Relaxed surfaces of Si (P-31m)

Miller indices refer to the conventional cell with roughly a = 6.7 Å, c = 27.7 Å. A slab's termination, or an adsorbate's site, needn't be the most stable one. Unless it was free, the lattice is the bulk crystal's, which may come from another functional.

A (0001) slab (Si50), relaxed in r2SCAN:
50
Lattice="6.6062 0 0 -3.3031 5.7212 0 0 0 39.5305" pbc="T T F"
Si 0 0 6.889
Si 4.589 0 8.335
Si 1.009 1.747 8.335
Si -2.294 3.974 8.335
Si 3.303 1.907 8.938
Si 0 3.814 8.938
Si 0 0 9.515
Si 3.303 1.907 11.358
Si 0 3.814 11.358
Si 0 0 11.799
Si 2.27 0 12.275
Si -1.135 1.966 12.275
Si 2.168 3.756 12.275
Si 2.232 0 14.634
Si -1.116 1.933 14.634
Si 2.187 3.788 14.634
Si 4.421 0 15.433
Si 1.092 1.892 15.433
Si -2.211 3.829 15.433
Si 4.411 0 17.789
Si 1.098 1.901 17.789
Si -2.205 3.82 17.789
Si 0 0 18.593
Si 3.303 1.907 18.585
Si 0 3.814 18.585
Si 0 0 20.938
Si 3.303 1.907 20.946
Si 0 3.814 20.946
Si 2.196 0 21.742
Si -1.098 1.901 21.742
Si 2.205 3.82 21.742
Si 2.185 0 24.098
Si -1.092 1.892 24.098
Si 2.211 3.829 24.098
Si 4.374 0 24.896
Si 1.116 1.933 24.896
Si -2.187 3.788 24.896
Si 4.337 0 27.256
Si 1.135 1.966 27.256
Si -2.168 3.756 27.256
Si 0 0 27.732
Si 3.303 1.907 28.173
Si 0 3.814 28.173
Si 0 0 30.015
Si 3.303 1.907 30.592
Si 0 3.814 30.592
Si 2.017 0 31.196
Si -1.009 1.747 31.196
Si 2.294 3.974 31.196
Si 0 0 32.642

A (2-1-11) slab (Si200), relaxed in r2SCAN:
200
Lattice="11.4424 0 0 5.7212 28.3596 0 0 0 26.8556" pbc="T T F"
Si 5.721 27.508 6.967
Si 9.545 27.502 7.008
Si 13.339 27.502 7.008
Si 11.442 15.888 7.146
Si 11.442 6.809 7.254
Si 11.442 26.213 7.5
Si 7.625 26.254 7.482
Si 15.26 26.254 7.482
Si 11.442 9.047 7.793
Si 5.721 4.012 7.935
Si 9.515 20.339 7.941
Si 13.369 20.339 7.941
Si 9.803 10.581 8.071
Si 13.082 10.581 8.071
Si 11.442 23.996 8.147
Si 3.892 10.007 8.218
Si 7.55 10.007 8.218
Si 7.668 24.052 8.167
Si 15.216 24.052 8.167
Si 3.768 7.663 8.354
Si 7.675 7.663 8.354
Si 5.721 6.361 8.615
Si 5.721 22.744 8.575
Si 9.527 22.664 8.604
Si 13.358 22.664 8.604
Si 1.82 6.424 8.709
Si 9.622 6.424 8.709
Si 1.975 4.086 8.775
Si 9.467 4.086 8.775
Si 5.721 20.365 8.75
Si 11.442 12.132 8.887
Si 11.442 0.516 8.963
Si 3.827 0.564 8.981
Si 7.615 0.564 8.981
Si 11.442 17.374 8.969
Si 11.442 14.527 9.106
Si 3.751 16.832 9.138
Si 7.692 16.832 9.138
Si 11.442 19.673 9.139
Si 11.442 2.933 9.151
Si 3.96 2.995 9.169
Si 7.482 2.995 9.169
Si 7.766 19.275 9.2
Si 15.119 19.275 9.2
Si 9.78 16.056 9.968
Si 13.105 16.056 9.968
Si 7.634 25.803 10.02
Si 11.442 25.824 10.004
Si 15.25 25.803 10.02
Si 7.635 28.195 10.142
Si 15.25 28.195 10.142
Si 11.442 10.198 10.202
Si 5.721 15.971 10.19
Si 11.442 28.192 10.151
Si 4.047 10.329 10.555
Si 7.396 10.329 10.555
Si 5.721 6.675 10.959
Si 1.949 7.122 11.016
Si 9.493 7.122 11.016
Si 5.721 22.755 10.972
Si 9.572 22.829 10.954
Si 13.313 22.829 10.954
Si 5.721 25.08 11.153
Si 9.551 25.113 11.16
Si 13.334 25.113 11.16
Si 5.721 8.914 11.324
Si 1.954 9.512 11.429
Si 9.488 9.512 11.429
Si 3.778 3.638 11.523
Si 7.664 3.638 11.523
Si 11.442 3.681 11.475
Si 11.442 19.588 11.538
Si 7.705 19.647 11.572
Si 15.18 19.647 11.572
Si 5.721 11.704 11.689
Si 11.442 6.04 11.857
Si 5.721 14.134 11.898
Si 3.761 5.964 11.98
Si 7.681 5.964 11.98
Si 7.683 21.942 11.962
Si 11.442 21.879 11.994
Si 15.201 21.942 11.962
Si 9.538 16.21 12.322
Si 13.346 16.21 12.322
Si 1.897 0.456 12.407
Si 5.721 0.465 12.406
Si 9.546 0.456 12.407
Si 5.721 16.853 12.37
Si 1.891 2.788 12.59
Si 5.721 2.804 12.576
Si 9.551 2.788 12.59
Si 9.56 18.614 12.591
Si 13.325 18.614 12.591
Si 5.721 19.082 12.646
Si 4.026 15.443 13.089
Si 7.416 15.443 13.089
Si 5.721 9.957 13.402
Si 5.721 25.666 13.395
Si 9.534 25.665 13.398
Si 13.351 25.665 13.398
Si 11.442 15.324 13.453
Si 5.721 27.976 13.461
Si 9.534 27.977 13.458
Si 13.351 27.977 13.458
Si 9.748 9.839 13.767
Si 13.137 9.839 13.767
Si 11.442 6.2 14.21
Si 3.839 6.667 14.265
Si 7.604 6.667 14.265
Si 7.612 22.494 14.265
Si 11.442 22.478 14.279
Si 15.273 22.494 14.265
Si 7.618 24.825 14.449
Si 11.442 24.817 14.449
Si 15.267 24.825 14.449
Si 11.442 8.428 14.486
Si 3.817 9.072 14.534
Si 7.625 9.072 14.534
Si 1.962 3.34 14.893
Si 9.48 3.34 14.893
Si 5.721 3.402 14.862
Si 9.482 19.318 14.876
Si 13.402 19.318 14.876
Si 11.442 11.148 14.957
Si 5.721 19.242 14.998
Si 11.442 13.578 15.167
Si 1.984 5.634 15.284
Si 9.459 5.634 15.284
Si 5.721 5.693 15.318
Si 9.499 21.643 15.332
Si 13.386 21.643 15.332
Si 3.767 15.77 15.427
Si 7.675 15.77 15.427
Si 5.721 21.601 15.38
Si 11.442 16.367 15.531
Si 3.829 0.169 15.696
Si 7.613 0.169 15.696
Si 11.442 0.202 15.702
Si 3.772 18.16 15.839
Si 7.67 18.16 15.839
Si 3.851 2.452 15.902
Si 7.592 2.452 15.902
Si 11.442 2.527 15.884
Si 11.442 18.607 15.897
Si 9.768 14.953 16.3
Si 13.117 14.953 16.3
Si 11.442 9.311 16.666
Si 5.721 15.084 16.653
Si 7.635 25.447 16.714
Si 11.442 25.449 16.704
Si 15.25 25.447 16.714
Si 7.634 27.838 16.836
Si 15.25 27.838 16.836
Si 4.059 9.226 16.887
Si 7.383 9.226 16.887
Si 11.442 27.817 16.851
Si 5.721 5.609 17.717
Si 2.045 6.006 17.656
Si 9.398 6.006 17.656
Si 1.971 8.45 17.717
Si 9.472 8.45 17.717
Si 5.721 10.755 17.75
Si 5.721 22.349 17.704
Si 9.682 22.287 17.687
Si 13.203 22.287 17.687
Si 5.721 7.907 17.887
Si 9.548 24.717 17.874
Si 13.337 24.717 17.874
Si 5.721 24.766 17.892
Si 5.721 13.15 17.969
Si 11.442 4.917 18.105
Si 3.901 18.858 18.147
Si 7.541 18.858 18.147
Si 7.697 21.196 18.081
Si 15.188 21.196 18.081
Si 11.442 18.921 18.241
Si 11.442 2.538 18.281
Si 3.806 2.618 18.251
Si 7.637 2.618 18.251
Si 9.489 17.619 18.501
Si 13.396 17.619 18.501
Si 9.613 15.274 18.638
Si 13.272 15.274 18.638
Si 1.947 1.23 18.689
Si 9.495 1.23 18.689
Si 5.721 1.285 18.709
Si 4.082 14.701 18.784
Si 7.361 14.701 18.784
Si 3.794 4.943 18.914
Si 7.648 4.943 18.914
Si 11.442 21.27 18.921
Si 5.721 16.235 19.062
Si 7.625 27.387 19.374
Si 11.442 27.428 19.356
Si 15.26 27.387 19.374
Si 5.721 18.473 19.602
Si 5.721 9.394 19.71
Si 9.545 26.139 19.847
Si 13.339 26.139 19.847
Si 5.721 26.133 19.888

A (21-33) slab (Si250), relaxed in r2SCAN with the first 84 atoms held:
250
Lattice="17.4785 0 0 -1.2485 28.904 0 0 0 23.896" pbc="T T F"
Si 11.236 13.061 10.105
Si -0.372 11.6 10.204
Si 5.828 1.925 10.441
Si 7.491 8.543 10.406
Si 15.358 5.167 10.458
Si 12.722 17.055 10.506
Si 1.248 17.657 10.526
Si 10.806 21.133 10.539
Si 2.935 24.356 10.455
Si 12.485 27.591 10.457
Si 0 1.14 10.632
Si 9.589 4.388 10.639
Si 4.994 20.674 10.571
Si 14.534 23.572 10.615
Si 6.651 26.814 10.63
Si 1.72 7.636 10.665
Si 11.236 10.416 10.714
Si 4.994 18.487 11.074
Si 14.51 21.268 11.124
Si 6.641 24.516 11.15
Si 9.579 2.09 11.159
Si 1.696 5.332 11.174
Si 5.424 7.771 11.249
Si 11.236 8.23 11.218
Si 16.23 27.763 11.157
Si 3.745 1.313 11.332
Si 13.295 4.548 11.334
Si 14.982 11.247 11.263
Si 3.508 11.849 11.283
Si 0.872 23.737 11.331
Si 10.402 26.979 11.347
Si 8.739 20.361 11.383
Si 16.602 17.304 11.585
Si 4.994 15.843 11.684
Si 5.418 5.479 11.809
Si 14.982 8.867 11.811
Si 13.308 2.251 11.859
Si 6.851 11.993 11.91
Si 8.739 17.98 11.931
Si 0.902 21.435 11.85
Si 10.399 24.686 11.889
Si 2.497 27.914 11.862
Si 7.491 1.475 12.034
Si 17.067 4.703 12.007
Si 9.086 7.954 12.046
Si 1.248 11.409 11.965
Si 3.136 17.396 11.986
Si 14.158 27.138 12.038
Si 12.485 20.523 12.085
Si 4.57 23.911 12.087
Si 4.994 13.547 12.212
Si 10.865 12.086 12.311
Si 17.064 2.41 12.549
Si 1.248 9.028 12.513
Si 9.116 5.653 12.565
Si 6.48 17.54 12.613
Si 12.485 18.142 12.633
Si 4.564 21.619 12.647
Si 14.171 24.841 12.562
Si 6.242 28.076 12.564
Si 11.236 1.626 12.739
Si 3.347 4.873 12.746
Si 16.23 21.159 12.678
Si 8.291 24.057 12.722
Si 0.409 27.299 12.737
Si 12.957 8.121 12.772
Si 4.994 10.902 12.822
Si 16.23 18.973 13.182
Si 8.267 21.753 13.231
Si 3.336 2.575 13.266
Si 12.932 5.818 13.281
Si 4.994 8.716 13.325
Si 0.399 25.001 13.257
Si 9.988 28.249 13.264
Si 14.982 1.799 13.439
Si 7.053 5.033 13.441
Si 16.66 8.256 13.357
Si 8.739 11.733 13.37
Si 14.744 12.334 13.39
Si 12.108 24.222 13.438
Si 2.497 20.846 13.49
Si 4.16 27.465 13.455
Si 10.359 17.789 13.692
Si 16.23 16.328 13.791
Si 1.321 6.968 6.912
Si 9.253 21.277 6.955
Si 0.04 18.412 7.059
Si 14.263 22.955 7.138
Si 17.057 0.383 7.231
Si 9.143 3.633 7.197
Si 4.778 19.677 7.178
Si 6.262 26.103 7.154
Si 10.916 10.235 7.259
Si 15.626 11.134 7.611
Si 1.129 24.247 7.614
Si 10.642 27.465 7.645
Si 2.015 0.199 7.705
Si 3.884 1.796 7.722
Si 11.611 3.433 7.659
Si 13.517 5.037 7.697
Si 5.74 8.157 7.658
Si 1.708 11.238 7.665
Si 3.725 6.813 7.759
Si 7.232 19.756 7.807
Si -0.796 22.743 7.811
Si 8.725 25.928 7.751
Si 0.382 5.104 7.943
Si 13.373 10.108 7.918
Si 12.477 16.381 7.9
Si 14.912 27.312 7.944
Si 8.223 1.679 7.958
Si 10.011 8.222 7.976
Si 16.188 16.794 8.023
Si 5.397 24.14 7.976
Si 13.391 21.055 8.06
Si 11.984 1.023 8.249
Si 4.098 4.401 8.249
Si 13.707 7.576 8.203
Si 3.917 17.781 8.183
Si 9.192 23.543 8.243
Si 5.71 10.378 8.254
Si -0.052 12.845 8.251
Si 1.604 17.029 8.268
Si 11.117 20.417 8.313
Si 1.171 26.686 8.27
Si 6.047 0.765 8.403
Si 15.689 4.075 8.394
Si 7.854 7.285 8.402
Si -0.07 9.924 8.449
Si -0.397 20.382 8.387
Si 3.194 23.228 8.386
Si 12.724 26.449 8.405
Si 0.197 15.154 8.595
Si 11.303 18.152 8.826
Si 15.901 1.674 8.898
Si 8.01 4.893 8.912
Si 3.405 20.837 8.85
Si 12.984 24.071 8.895
Si 5.079 27.301 8.887
Si 0.09 7.669 8.982
Si 7.518 17.749 8.993
Si 9.81 11.335 9.126
Si 11.647 7.096 9.197
Si 3.549 10.684 9.188
Si 7.115 23.207 9.249
Si 9.901 0.704 9.254
Si 2.025 4.021 9.252
Si 14.968 19.845 9.304
Si -0.907 26.362 9.278
Si 5.485 16.715 9.498
Si 2.127 1.684 9.691
Si 11.696 4.797 9.663
Si 3.719 8.302 9.696
Si 11.256 15.375 9.676
Si 8.762 27.304 9.734
Si 13.763 0.981 9.845
Si 5.865 4.209 9.826
Si 7.465 10.846 9.818
Si 7.131 20.956 9.811
Si -0.824 24.07 9.783
Si 15.362 7.428 9.892
Si 13.096 11.497 9.858
Si 9.553 17.045 9.889
Si 14.954 17.522 9.86
Si 10.867 23.437 9.929
Si 2.959 26.643 9.854
Si 1.345 20.066 9.961
Si 8.643 9.324 13.935
Si 7.029 2.747 14.042
Si 16.599 5.952 13.967
Si 12.512 11.867 14.036
Si 0.435 12.344 14.007
Si 14.37 17.892 14.038
Si 12.104 21.961 14.004
Si 10.812 5.319 14.113
Si 2.857 8.434 14.085
Si 2.523 18.544 14.078
Si 4.123 25.18 14.07
Si 13.703 28.408 14.051
Si 1.225 2.085 14.162
Si 16.21 14.015 14.221
Si 6.269 21.088 14.2
Si 15.77 24.592 14.233
Si 7.86 27.706 14.205
Si 4.502 12.674 14.398
Si 10.895 3.028 14.618
Si 2.872 6.182 14.647
Si 12.499 9.544 14.592
Si 7.963 25.368 14.644
Si 0.087 28.686 14.642
Si 6.439 18.706 14.708
Si 15.819 22.293 14.699
Si 0.177 18.054 14.77
Si 2.47 11.64 14.904
Si 9.898 21.72 14.914
Si 4.909 2.088 15.009
Si 14.482 5.318 15.001
Si 6.583 8.553 15.046
Si 1.978 24.496 14.984
Si 11.566 27.716 14.998
Si 16.163 11.237 15.07
Si 9.791 14.236 15.301
Si 10.058 19.465 15.447
Si 14.742 2.941 15.491
Si 6.794 6.161 15.51
Si 10.385 9.008 15.509
Si 2.134 22.105 15.494
Si 11.778 25.314 15.502
Si 3.941 28.624 15.493
Si 8.817 2.703 15.626
Si 16.35 8.972 15.583
Si 8.384 12.36 15.628
Si 10.04 16.544 15.645
Si 4.278 19.011 15.642
Si 5.89 24.988 15.647
Si 15.482 28.366 15.647
Si 0.796 5.846 15.653
Si 6.07 11.609 15.713
Si 13.759 21.814 15.693
Si 14.075 8.334 15.836
Si 4.59 5.249 15.92
Si 11.278 12.595 15.873
Si -0.024 21.168 15.92
Si 1.765 27.71 15.938
Si 12.554 2.077 15.952
Si 14.989 13.008 15.996
Si 14.093 19.281 15.978
Si 9.606 24.285 15.954
Si 1.262 3.461 16.145
Si 10.784 6.647 16.085
Si 2.755 9.633 16.089
Si 6.263 22.577 16.137
Si 9.221 0.286 16.191
Si 8.28 18.152 16.231
Si 4.248 21.232 16.238
Si 13.949 24.352 16.199
Si 15.855 25.956 16.237
Si 6.104 27.593 16.174
Si 16.824 1.924 16.251
Si 8.859 5.142 16.282
Si 11.84 18.256 16.285
Si 16.551 19.154 16.637
Si 11.657 0.103 16.665
Si 3.726 3.287 16.742
Si 5.209 9.712 16.718
Si 0.845 25.757 16.699
Si 13.203 6.434 16.758
Si 9.948 10.977 16.837
Si 0.734 8.112 16.941
Si 8.667 22.421 16.984

A (21-31) slab (Si250), relaxed in r2SCAN:
250
Lattice="17.4785 0 0 -6.2423 28.2494 0 0 0 24.5129" pbc="T T F"
Si 11.92 10.632 6.883
Si 13.886 4.57 6.964
Si 10.565 18.514 7.227
Si -1.366 20.241 7.167
Si 3.055 21.766 7.155
Si 8.223 1.418 7.281
Si 6.364 7.998 7.338
Si 6.068 16.564 7.343
Si -3.911 26.57 7.338
Si -1.008 4.651 7.527
Si 8.148 23.508 7.464
Si 13.086 2.465 7.585
Si 12.11 12.695 7.716
Si 10.792 1.402 7.849
Si 14.346 11.162 7.796
Si 1.066 20.151 7.84
Si 1.121 27.571 7.775
Si 1.043 6.013 7.874
Si -2.341 18.3 7.929
Si -4.842 24.483 7.9
Si 9.077 5.366 8.047
Si 10.791 8.904 7.98
Si -1.181 26.636 7.952
Si 7.271 21.486 8.14
Si 3.328 2.435 8.187
Si 5.264 6.053 8.21
Si 8.698 7.694 8.198
Si 12.751 18.042 8.15
Si 10.579 23.146 8.164
Si 16.868 2.496 8.255
Si 5.528 9.989 8.29
Si 4.992 20.721 8.286
Si 3.123 4.854 8.369
Si 5.099 18.382 8.448
Si 10.913 20.694 8.441
Si 8.836 27.197 8.368
Si 4.879 27.426 8.386
Si 14.892 1.278 8.529
Si 6.889 11.87 8.534
Si -0.929 24.408 8.532
Si 2.896 26.227 8.536
Si 14.51 8.988 8.617
Si 1.358 10.799 8.655
Si 1.313 17.959 8.689
Si 2.997 23.811 8.735
Si 1.06 8.288 8.793
Si 12.633 7.696 8.853
Si -2.99 23.391 8.87
Si 12.838 5.34 8.965
Si -2.739 21.042 9.022
Si 7.081 4.772 9.114
Si 10.843 11.136 9.119
Si 3.666 11.179 9.067
Si 5.017 15.477 9.148
Si -0.784 16.932 9.075
Si 1.343 1.631 9.225
Si 7.077 2.392 9.155
Si 9.089 17.836 9.306
Si 8.816 20.178 9.344
Si -4.936 27.48 9.308
Si 6.795 26.59 9.389
Si 5.065 13.087 9.537
Si 6.828 24.22 9.451
Si -1.098 7.822 9.584
Si 5.002 7.997 9.593
Si 3.385 17.218 9.555
Si 10.681 4.674 9.664
Si 0.882 23.493 9.679
Si -0.988 5.45 9.771
Si 6.743 17.22 9.794
Si 4.906 1.732 9.855
Si 12.674 20.22 9.931
Si 0.885 21.175 9.933
Si 10.725 2.348 10.008
Si 8.591 11.114 9.998
Si 10.416 26.692 10.055
Si -1.296 27.631 10.1
Si 14.612 11.646 10.161
Si 8.578 8.733 10.316
Si 4.709 23.489 10.341
Si 10.493 24.313 10.27
Si 2.753 7.83 10.383
Si 12.646 17.732 10.41
Si 14.418 4.698 10.594
Si 2.832 5.498 10.618
Si 4.713 21.154 10.591
Si 8.641 1.566 10.745
Si 14.542 2.351 10.678
Si -1.214 20.706 10.731
Si 2.534 27.429 10.738
Si 0.559 11.637 10.808
Si 12.415 11.039 10.854
Si -1.104 18.46 10.896
Si -3.327 26.818 10.917
Si 12.472 8.67 11.024
Si -3.211 24.463 11.036
Si 8.38 23.656 11.101
Si 6.638 7.787 11.224
Si -1.111 15.677 11.166
Si 10.46 17.233 11.188
Si 0.722 4.736 11.273
Si 6.66 5.458 11.347
Si 4.389 11.757 11.332
Si -1.274 13.244 11.257
Si 2.602 20.385 11.303
Si 8.313 21.337 11.317
Si 12.453 1.596 11.425
Si 0.792 2.399 11.423
Si 10.347 7.86 11.62
Si -1.354 10.54 11.55
Si 0.392 26.869 11.554
Si 6.239 27.49 11.556
Si -2.916 17.235 11.662
Si 2.587 18.034 11.669
Si -1.398 8.313 11.838
Si 12.191 23.734 11.758
Si 0.371 24.525 11.76
Si 10.39 5.511 11.852
Si 12.271 21.422 11.919
Si 4.597 2.44 12.135
Si 4.525 4.771 12.09
Si 6.435 17.907 12.09
Si 6.335 20.311 12.08
Si 16.189 1.68 12.25
Si 8.371 11.931 12.22
Si 0.368 17.311 12.293
Si 10.029 27.563 12.263
Si 2.404 8.931 12.433
Si 2.304 11.335 12.423
Si 4.214 24.472 12.423
Si 4.143 26.803 12.378
Si 13.947 7.82 12.594
Si 10.138 20.929 12.675
Si -1.65 23.732 12.661
Si 8.368 4.718 12.753
Si 14.027 5.508 12.755
Si 6.152 11.208 12.844
Si 11.655 12.007 12.851
Si -1.608 21.383 12.893
Si 2.501 1.752 12.957
Si 8.347 2.374 12.959
Si 10.094 18.703 12.962
Si 7.948 26.843 13.09
Si -3.714 27.646 13.088
Si 0.426 7.905 13.196
Si 6.137 8.858 13.209
Si 4.351 17.485 13.181
Si 2.079 23.785 13.166
Si 8.018 24.507 13.24
Si -1.721 12.01 13.325
Si 9.851 13.565 13.347
Si 10.013 15.999 13.256
Si 2.101 21.455 13.289
Si 0.359 5.587 13.412
Si 11.95 4.78 13.477
Si -3.733 20.572 13.489
Si 12.066 2.425 13.596
Si 9.843 10.783 13.617
Si 8.18 17.605 13.705
Si -3.676 18.204 13.659
Si 6.205 1.814 13.774
Si 9.953 8.536 13.782
Si -5.802 26.892 13.835
Si 0.098 27.677 13.768
Si 4.026 8.089 13.922
Si 5.907 23.745 13.895
Si 11.8 24.545 13.919
Si 13.572 11.51 14.103
Si 5.986 21.412 14.13
Si 15.725 4.929 14.243
Si 4.03 5.754 14.172
Si 0.161 20.509 14.197
Si 10.035 1.612 14.413
Si 11.606 17.597 14.352
Si 15.802 2.551 14.458
Si 0.148 18.129 14.515
Si -1.986 26.895 14.505
Si 7.855 8.067 14.58
Si 13.544 9.022 14.582
Si 1.996 12.023 14.719
Si 9.727 23.792 14.742
Si 3.833 27.51 14.658
Si 7.858 5.749 14.834
Si -1.942 24.568 14.849
Si 3.737 21.246 14.92
Si 9.838 21.421 14.929
Si 5.354 12.025 14.958
Si 3.674 16.156 14.976
Si 1.945 2.653 15.124
Si 1.911 5.023 15.062
Si 13.675 1.762 15.205
Si -0.077 9.065 15.169
Si -0.35 11.406 15.207
Si 7.396 27.612 15.287
Si 9.523 12.311 15.437
Si 3.722 13.766 15.365
Si -2.104 18.107 15.394
Si 5.073 18.064 15.446
Si 1.658 24.471 15.399
Si 1.662 26.851 15.358
Si 11.479 8.201 15.491
Si -4.098 23.903 15.548
Si 11.729 5.851 15.643
Si 7.679 20.955 15.72
Si -3.894 21.547 15.66
Si 5.742 5.432 15.778
Si 7.427 11.283 15.824
Si 7.381 18.444 15.858
Si 11.708 20.254 15.896
Si 5.843 3.015 15.977
Si 9.668 4.834 15.981
Si 1.85 17.373 15.979
Si -6.153 27.965 15.984
Si 3.86 1.816 16.127
Si -0.096 2.046 16.145
Si 15.305 8.549 16.072
Si 3.64 10.861 16.065
Si 5.616 24.388 16.144
Si 3.747 8.522 16.227
Si 3.211 19.254 16.223
Si 15.638 6.097 16.349
Si 0.042 21.548 16.315
Si 3.475 23.19 16.303
Si 9.35 26.747 16.258
Si 5.411 26.808 16.326
Si 1.468 7.757 16.373
Si 13.466 11.2 16.362
Si -2.052 20.339 16.533
Si -0.338 23.877 16.466
Si 9.92 2.607 16.561
Si 13.582 4.76 16.613
Si 11.08 10.943 16.584
Si 7.696 23.23 16.639
Si 7.619 1.672 16.738
Si 7.673 9.091 16.673
Si 11.872 18.08 16.717
Si -2.053 27.84 16.664
Si -3.371 16.548 16.797
Si -4.346 26.778 16.928
Si 0.592 5.735 17.049
Si 9.747 24.592 16.986
Si 12.65 2.673 17.174
Si 2.671 12.678 17.17
Si 2.375 21.245 17.175
Si 0.516 27.825 17.232
Si 10.105 9.002 17.346
Si -1.825 10.728 17.286
Si 5.684 7.476 17.358
Si -5.146 24.673 17.549
Si -3.181 18.61 17.63
